Relaxed surfaces of PtPdIn2 (P-3m1)

Miller indices refer to the conventional cell with roughly a = 4.2 Å, c = 5.5 Å. A slab's termination, or an adsorbate's site, needn't be the most stable one. Unless it was free, the lattice is the bulk crystal's, which may come from another functional.

A (02-21) slab (28 In, 14 Pd and 14 Pt atoms), relaxed in r2SCAN:
56
Lattice="8.1822 0 0 -2.0455 11.7545 0 0 0 26.1637" pbc="T T F"
Pd 0.003 2.701 7.466
In -0.019 10.204 7.585
In 4.108 10.195 7.606
Pt 4.091 0.036 8.065
Pt -0.002 0.079 8.052
In 2.142 1.723 8.709
In 6.036 1.73 8.694
Pd 2.036 9.02 8.836
Pd 6.145 9.048 8.876
In -0.002 4.822 9.011
In 4.094 4.859 9.254
Pt 2.012 6.436 9.736
Pt 6.171 6.451 9.731
In 0.009 8.119 10.438
In 4.083 8.092 10.395
Pd 6.163 3.728 10.543
Pd 2.022 3.726 10.551
In 2.038 11.113 10.679
In 6.145 11.145 10.671
Pt 6.135 1.046 11.381
Pt 2.049 1.052 11.397
In -0.004 2.707 12.105
In 4.096 2.711 12.084
Pd 4.098 10.155 12.239
Pd -0.006 10.164 12.277
In 2.027 5.82 12.376
In 6.155 5.826 12.367
Pt 0.002 7.493 13.105
Pt 4.089 7.466 13.059
In 2.064 9.138 13.788
In 6.118 9.133 13.797
Pd -0.007 4.804 13.925
Pd 4.097 4.794 13.887
In 2.04 0.493 14.08
In 6.14 0.496 14.059
Pt 0.002 2.158 14.783
Pt 4.087 2.152 14.767
In 2.053 3.846 15.484
In 6.128 3.814 15.493
Pd 2.069 11.233 15.613
Pd 6.11 11.23 15.621
In 4.082 6.839 15.726
In 0.008 6.866 15.769
Pt 2.079 8.522 16.427
Pt 6.102 8.507 16.432
In -0.003 10.1 16.91
In 4.093 10.136 17.153
Pd 2.055 5.938 17.328
Pd 6.128 5.911 17.288
In 0.1 1.473 17.47
In 3.994 1.48 17.455
Pt 6.138 3.124 18.112
Pt 2.046 3.168 18.098
In -0.017 4.763 18.557
In 4.11 4.754 18.579
Pd 6.133 0.503 18.698

A (20-21) slab (28 In, 14 Pd and 14 Pt atoms), relaxed in r2SCAN:
56
Lattice="8.1822 0 0 2.0455 11.7545 0 0 0 26.1637" pbc="T T F"
Pt 0.024 0.012 7.322
In 2.058 4.208 7.632
In 6.149 4.229 7.674
Pd 4.107 2.583 8.12
Pd 8.192 2.586 8.061
In 2.166 0.833 8.641
In 6.049 0.831 8.629
Pt 4.086 5.389 8.88
Pt 8.212 5.376 8.875
In 2.059 9.764 9.016
In 6.142 9.529 9.341
Pd 4.004 7.996 9.741
Pd 8.289 7.993 9.725
In 2.055 6.264 10.449
In 6.15 6.345 10.36
Pt 4.095 10.705 10.592
Pt 8.194 10.703 10.574
In 4.084 3.357 10.715
In 8.202 3.352 10.686
Pd 2.035 1.622 11.343
Pd 6.161 1.636 11.331
In 2.044 11.669 12.13
In 6.153 11.725 12.113
Pt 6.151 4.291 12.214
Pt 2.041 4.261 12.289
In 4.058 8.647 12.396
In 8.21 8.641 12.38
Pd 6.136 6.967 13.041
Pd 2.046 6.927 13.123
In 4.124 5.247 13.767
In 8.154 5.253 13.783
Pt 2.031 9.603 13.949
Pt 6.141 9.634 13.874
In 6.138 2.225 14.034
In 2.029 2.169 14.051
Pd 4.101 0.518 14.821
Pd 8.158 0.503 14.833
In 4.098 10.537 15.449
In 8.162 10.542 15.477
Pt 4.087 3.189 15.572
Pt 8.171 3.191 15.59
In 6.127 7.63 15.715
In 2.032 7.55 15.804
Pd 4.178 5.898 16.423
Pd 8.075 5.901 16.438
In 2.04 4.365 16.823
In 6.123 4.13 17.148
Pt 4.096 8.506 17.283
Pt 8.152 8.518 17.289
In 3.971 1.306 17.523
In 8.27 1.308 17.535
Pd 4.075 11.311 18.043
Pd 8.172 11.308 18.103
In 2.033 9.665 18.49
In 6.124 9.686 18.532
Pt 6.113 2.127 18.842
